Relaxed point defects in Rb2PdGeO4 (P21)

Each is one defect in a periodic cell, named by the atoms that it adds and removes. Nearby atoms may have rearranged, and its site needn't be the most stable one. Unless it was free, the lattice is the bulk crystal's, which may come from another functional.

Ge in place of one O atom (Ge9O31Pd8Rb16, charge -1, atomic moments summing to 0.6 μB), loosely relaxed in r2SCAN:
64
Lattice="-2.9901 7.4705 -6.6699 -2.9901 -7.4705 -6.6699 -11.4161 0 -0.0087" pbc="T T T"
Rb -6.057 -0.278 -12.403
Rb -11.845 -0.066 -12.444
Ge -14.307 1.789 -11.061
Ge -8.657 1.814 -11.132
O -8.142 0.235 -10.484
O -13.634 0.364 -10.217
O -10.837 -0.791 -10.013
O -5.045 -0.62 -9.969
O -15.287 2.852 -10.001
O -9.407 2.887 -9.897
O -6.652 -3.207 -9.638
O -12.233 -3.396 -9.445
O -12.152 4.02 -9.377
Pd -9.094 -0.771 -9.015
Ge -5.971 -1.738 -8.912
Pd -14.743 -0.77 -8.944
Ge -11.664 -1.839 -8.815
Rb -11.674 1.423 -8.159
Rb -5.828 1.521 -8.178
Rb -5.772 -5.645 -8.042
O -7.324 -1.005 -7.986
O -13.017 -1.152 -7.877
O -10.24 5.83 -7.75
O -4.615 -1.836 -7.716
O -4.582 6.022 -7.679
O -10.281 -1.779 -7.64
Rb -14.364 3.76 -7.631
Rb -8.623 -3.922 -7.532
Rb -14.206 -3.85 -7.493
Rb -8.529 3.793 -7.529
Rb -9.003 0.118 -5.823
O -12.433 -6.023 -5.713
Rb -3.113 -0.076 -5.719
O -7.148 2.114 -5.683
O -7.114 -5.52 -5.553
O -4.332 -5.217 -5.558
O -12.816 2.097 -5.615
Rb -6.353 -2.081 -5.476
O -4.384 2.743 -5.395
O -10.094 2.882 -5.327
O -9.968 -4.79 -5.179
Rb -5.838 5.262 -5.172
Rb -11.562 5.426 -5.197
Rb -11.494 -2.329 -4.945
Ge -5.752 1.996 -4.524
Pd -2.596 -4.823 -4.449
Ge -11.454 2.143 -4.42
Pd -8.318 3.092 -4.289
Pd -2.647 3.128 -4.325
Pd -8.214 -4.525 -4.167
O -5.263 0.376 -4.032
Ge -3.829 -2.998 -3.811
O -10.779 0.655 -3.725
O -7.89 -0.818 -3.491
O -6.562 3.037 -3.308
O -12.327 3.27 -3.324
O -2.076 -0.095 -3.178
Pd -6.108 -0.651 -2.493
Pd -11.759 -0.469 -2.325
Ge -8.645 -1.83 -2.218
Ge -2.958 -1.422 -2.237
Rb -8.633 1.403 -1.651
O -10.021 -1.107 -1.359
O -4.372 -0.644 -1.382

Ge in place of one Rb atom (Ge9O32Pd8Rb15, charge +1), loosely relaxed in r2SCAN:
64
Lattice="-2.9901 7.4705 -6.6699 -2.9901 -7.4705 -6.6699 -11.4161 0 -0.0087" pbc="T T T"
Rb -11.83 -0.113 -12.577
Ge -6.032 0.329 -11.682
Ge -14.391 1.895 -11.072
Ge -8.751 1.979 -11.146
O -13.718 0.373 -10.502
O -8.013 0.466 -10.512
O -10.79 -0.653 -10.137
O -5.211 -0.511 -10.144
O -9.622 3.017 -9.978
O -15.285 2.955 -9.941
O -6.592 -3.204 -9.623
O -12.327 4.116 -9.62
O -6.564 4.134 -9.625
O -12.236 -3.305 -9.521
Pd -14.786 -0.655 -9.158
Pd -9.069 -0.654 -9.105
Ge -11.67 -1.72 -8.981
Ge -6.022 -1.693 -8.939
Rb -11.564 1.531 -8.152
O -13.078 -0.996 -8.118
O -7.327 -0.912 -8.029
Rb -5.726 1.597 -7.965
O -10.31 -1.616 -7.779
O -4.601 -1.641 -7.846
O -10.296 5.661 -7.819
O -4.599 5.653 -7.793
Rb -8.565 -3.741 -7.56
Rb -8.516 3.658 -7.562
Rb -14.234 -3.728 -7.535
Rb -14.208 3.72 -7.507
Rb -8.902 0.039 -5.815
Rb -3.126 -0.048 -5.809
O -7.119 -5.487 -5.652
O -12.796 1.998 -5.553
O -7.104 2.031 -5.591
O -12.948 -5.856 -5.428
O -10.172 -4.788 -5.402
O -4.357 -4.77 -5.328
O -4.346 2.67 -5.331
O -10.067 2.755 -5.298
Rb -11.586 5.257 -5.29
Rb -5.866 -2.202 -5.221
Rb -5.671 5.259 -5.206
Rb -11.434 -2.194 -5.088
Ge -11.413 2.02 -4.377
Ge -5.718 1.961 -4.423
Pd -8.367 -4.475 -4.331
Pd -2.601 3.047 -4.269
Pd -8.29 3.062 -4.269
Pd -2.638 -4.557 -4.228
O -5.161 0.373 -3.863
O -10.808 0.497 -3.693
O -7.87 -0.745 -3.464
O -2.093 -0.7 -3.43
O -6.546 3.046 -3.259
O -12.285 3.137 -3.262
Pd -6.12 -0.753 -2.463
Pd -11.797 -0.707 -2.352
Ge -8.712 -1.815 -2.29
Ge -2.97 -1.784 -2.298
Rb -8.705 1.429 -1.57
Rb -2.819 1.456 -1.509
O -4.352 -1.064 -1.433
O -10.037 -1.094 -1.336

Ge in place of one Pd atom (Ge9O32Pd7Rb16, charge +2), loosely relaxed in r2SCAN:
64
Lattice="-2.9901 7.4705 -6.6699 -2.9901 -7.4705 -6.6699 -11.4161 0 -0.0087" pbc="T T T"
Rb -6.061 -0.058 -12.551
Rb -11.82 0.041 -12.549
Ge -14.48 2.06 -11.008
Ge -8.713 1.802 -10.918
O -14.104 0.38 -10.763
O -8.114 0.213 -10.504
O -10.845 -0.691 -10.141
O -5.284 -0.714 -10.113
O -9.442 2.926 -9.753
O -15.733 2.62 -9.715
O -6.622 -3.407 -9.546
O -12.277 -3.334 -9.547
O -12.173 3.948 -9.262
Pd -14.927 -0.71 -9.197
Pd -9.142 -0.807 -9.077
Ge -11.749 -1.737 -8.992
Ge -6.066 -1.839 -8.95
O -13.136 -0.956 -8.184
Rb -5.837 -5.771 -8.1
O -7.421 -1.17 -7.991
Rb -11.416 1.454 -7.973
Rb -5.931 1.209 -7.907
O -4.566 5.716 -7.924
O -10.417 -1.699 -7.752
O -4.655 -1.711 -7.803
Rb -14.257 -3.661 -7.658
O -10.228 5.768 -7.732
Rb -8.673 -3.793 -7.457
Rb -14.3 3.62 -7.498
Rb -8.384 3.817 -7.443
Rb -3.124 -0.074 -5.857
Rb -8.854 -0.009 -5.808
O -12.77 1.986 -5.581
O -7.115 2.026 -5.591
O -6.971 -5.378 -5.504
O -12.822 -4.804 -5.53
Rb -5.913 -2.314 -5.268
O -4.359 2.608 -5.324
O -10.042 2.771 -5.343
Rb -11.549 5.209 -5.253
Rb -11.545 -1.995 -5.241
Rb -5.721 5.136 -5.154
O -10.101 -4.547 -4.991
O -4.109 -4.986 -4.909
Ge -5.726 1.89 -4.428
Ge -11.389 2.044 -4.41
Pd -8.295 3.031 -4.263
Pd -2.613 2.979 -4.276
Ge -2.603 -4.342 -4.221
Pd -8.234 -4.471 -4.069
O -5.21 0.244 -4
O -3.153 -2.722 -3.769
O -10.673 0.578 -3.692
O -7.892 -0.892 -3.467
O -1.982 -0.197 -3.363
O -12.295 3.109 -3.284
O -6.56 2.915 -3.213
Pd -6.121 -0.775 -2.516
Ge -2.865 -1.44 -2.45
Pd -11.684 -0.596 -2.41
Ge -8.649 -1.877 -2.177
O -4.316 -1.019 -1.552
Rb -8.66 1.427 -1.627
O -10.017 -1.12 -1.324

Ge in place of one Pd atom (Ge9O32Pd7Rb16, charge +1, atomic moments summing to 0.7 μB), loosely relaxed in r2SCAN:
64
Lattice="-2.9901 7.4705 -6.6699 -2.9901 -7.4705 -6.6699 -11.4161 0 -0.0087" pbc="T T T"
Rb -11.855 -0.035 -12.564
Rb -6.105 -0.018 -12.548
Ge -8.767 1.854 -11.056
Ge -14.504 2 -10.986
O -14.019 0.33 -10.716
Ge -5.737 2.911 -10.677
O -8.194 0.254 -10.595
O -10.886 -0.729 -10.143
O -5.239 -0.703 -10.135
O -9.536 2.947 -9.868
O -15.459 2.724 -9.634
O -12.244 -3.38 -9.453
O -6.622 -3.358 -9.534
O -12.264 4.033 -9.413
Pd -14.891 -0.729 -9.186
Pd -9.16 -0.75 -9.109
Ge -6.06 -1.781 -8.956
Ge -11.744 -1.757 -8.946
Rb -5.897 -5.811 -8.11
O -13.131 -0.984 -8.135
Rb -11.521 1.475 -8.068
O -7.416 -1.054 -8.04
O -4.544 5.72 -7.929
O -4.666 -1.688 -7.789
Rb -5.704 1.235 -7.802
O -10.216 5.67 -7.787
O -10.4 -1.644 -7.726
Rb -14.279 -3.677 -7.525
Rb -8.654 -3.718 -7.46
Rb -8.392 3.68 -7.529
Rb -14.225 3.714 -7.437
Rb -3.064 -0.088 -5.814
Rb -8.892 0.01 -5.809
O -7.112 -5.422 -5.583
O -7.099 2.033 -5.565
O -12.743 2.022 -5.55
O -12.969 -5.062 -5.398
Rb -5.869 -2.303 -5.267
O -4.343 2.627 -5.295
O -10.023 2.819 -5.305
Rb -11.575 5.244 -5.277
Rb -5.763 5.151 -5.196
O -4.298 -4.866 -5.148
O -10.162 -4.663 -5.146
Rb -11.571 -2.155 -5.137
Ge -5.709 1.899 -4.402
Ge -11.369 2.091 -4.369
Pd -8.326 -4.473 -4.182
Pd -8.277 3.035 -4.223
Pd -2.596 3.019 -4.247
O -5.17 0.264 -3.964
O -2.975 -2.72 -3.889
O -10.653 0.634 -3.64
O -7.874 -0.81 -3.456
O -1.971 -0.174 -3.325
O -12.28 3.167 -3.255
O -6.541 2.907 -3.176
Ge -2.822 -1.521 -2.509
Pd -6.095 -0.806 -2.517
Pd -11.672 -0.563 -2.383
Ge -8.653 -1.855 -2.226
O -4.29 -1.158 -1.591
Rb -8.629 1.456 -1.531
O -9.982 -1.088 -1.313
